Relaxed surfaces of Hf8C3N4 (C2/m)

Miller indices refer to the conventional cell with roughly a = 9.2 Å, b = 9.2 Å, c = 6.5 Å, beta = 134.9°. A slab's termination, or an adsorbate's site, needn't be the most stable one. Unless it was free, the lattice is the bulk crystal's, which may come from another functional.

A (001) slab (9 C, 24 Hf and 12 N atoms), relaxed in r2SCAN with the first 15 atoms held:
45
Lattice="6.4607 0 0 -0.016 6.4606 0 0 0 26.5056" pbc="T T F"
Hf 0.031 0.031 12.08
Hf 3.199 0.036 12.083
N 1.614 1.618 12.083
C 4.844 1.618 12.083
Hf 0.029 3.199 12.083
Hf 3.197 3.205 12.085
C 1.606 4.848 12.083
Hf 1.622 1.626 14.32
N 0.005 0.005 14.373
N 3.235 0.005 14.373
Hf 4.835 1.632 14.373
N -0.003 3.235 14.373
C 3.227 3.235 14.373
Hf 1.62 4.839 14.373
Hf 4.833 4.845 14.426
C 4.833 1.619 7.421
C 1.607 4.837 7.421
Hf 3.266 3.274 7.623
Hf 6.396 3.286 7.626
N 4.826 4.838 7.562
Hf 3.27 6.404 7.626
Hf 6.398 6.414 7.594
C 0.002 0.002 9.783
N 3.228 0.003 9.783
Hf 1.598 1.602 9.826
Hf 4.856 1.6 9.829
N -0.005 3.228 9.783
N 3.221 3.229 9.762
Hf 1.588 4.86 9.829
Hf 4.843 4.855 9.819
Hf 3.251 3.259 16.641
Hf 6.431 3.269 16.636
Hf 3.253 6.439 16.636
Hf 6.436 6.452 16.638
C 4.851 1.621 16.701
C 1.609 4.855 16.701
N 4.84 4.852 16.656
Hf 4.85 4.862 18.838
Hf 1.614 1.618 18.887
Hf 4.858 1.616 18.865
Hf 1.604 4.862 18.865
N 3.238 0.008 18.977
N 0 3.238 18.977
N 3.229 3.237 19.029
C 0.011 0.011 19.054

A (010) slab (9 C, 24 Hf and 12 N atoms), relaxed in r2SCAN with the first 15 atoms held:
45
Lattice="6.4598 0 0 -0.0245 6.47 0 0 0 26.483" pbc="T T F"
Hf 0 0 12.105
N 1.609 1.617 12.122
C 4.839 1.617 12.122
Hf -0.012 3.235 12.074
Hf 3.218 3.235 12.139
C 1.597 4.852 12.122
N 4.827 4.852 12.122
Hf 3.23 0 12.17
N 0 0 14.409
N 3.23 0 14.409
Hf 1.652 1.586 14.409
Hf 4.809 1.591 14.409
C 3.218 3.235 14.409
Hf 1.626 4.879 14.409
Hf 4.783 4.884 14.409
C 4.831 1.62 7.44
C 1.605 4.85 7.44
Hf 0 0 7.625
Hf 3.23 0 7.609
N 1.618 1.626 7.568
Hf -0.012 3.235 7.646
Hf 3.218 3.235 7.64
N 4.817 4.844 7.568
C 0 0 9.805
N -0.012 3.235 9.833
N 3.218 3.235 9.784
Hf 1.563 1.645 9.864
Hf 4.857 1.627 9.853
Hf 1.578 4.843 9.853
Hf 4.872 4.825 9.864
Hf 3.218 3.235 16.648
Hf 0 0 16.663
Hf 3.23 0 16.657
N 1.608 1.615 16.699
C 4.839 1.616 16.717
Hf -0.012 3.235 16.674
C 1.596 4.854 16.717
N 4.827 4.855 16.699
Hf 1.548 1.675 18.849
Hf 4.887 4.795 18.849
Hf 4.882 1.656 18.886
N -0.012 3.235 18.943
Hf 1.554 4.814 18.886
N 3.218 3.235 19.041
C 0 0 19.059

A (20-1) slab (9 C, 24 Hf and 12 N atoms), relaxed in r2SCAN with the first 15 atoms held:
45
Lattice="6.4729 0 0 -0.0085 6.4729 0 0 0 26.4552" pbc="T T F"
N 1.619 1.616 12.071
Hf 0.032 3.268 12.071
Hf 3.197 3.271 12.08
N 1.614 4.852 12.071
N 4.851 4.852 12.071
Hf 0.032 6.433 12.063
Hf 3.197 6.436 12.071
Hf 1.619 4.848 14.313
Hf 1.633 1.625 14.353
Hf 4.856 1.615 14.392
C 0.001 3.231 14.353
C 3.237 3.231 14.353
Hf 4.841 4.838 14.353
N -0.003 6.468 14.353
C 3.233 6.468 14.353
N 1.623 1.626 7.468
N 4.847 1.623 7.524
N 4.84 4.848 7.468
Hf 3.28 0.044 7.61
Hf 6.419 0.054 7.615
Hf 3.283 3.186 7.644
Hf 6.424 3.193 7.61
Hf 1.602 1.603 9.834
Hf 4.859 1.612 9.81
C -0.003 3.236 9.769
N 3.234 3.234 9.767
Hf 1.605 4.861 9.831
Hf 4.863 4.869 9.834
C -0.006 6.471 9.784
C 3.229 6.472 9.769
Hf 3.265 0.009 16.618
Hf 6.452 0.021 16.615
N 4.86 1.611 16.638
Hf 3.272 3.196 16.605
Hf 6.46 3.207 16.618
N 1.625 1.607 16.672
N 4.859 4.846 16.672
Hf 1.621 1.6 18.833
Hf 4.865 1.606 18.829
Hf 4.866 4.85 18.833
N 3.243 3.226 18.907
Hf 1.625 4.842 18.882
C 0.008 6.456 18.929
C 0.011 3.227 18.979
C 3.237 6.457 18.979
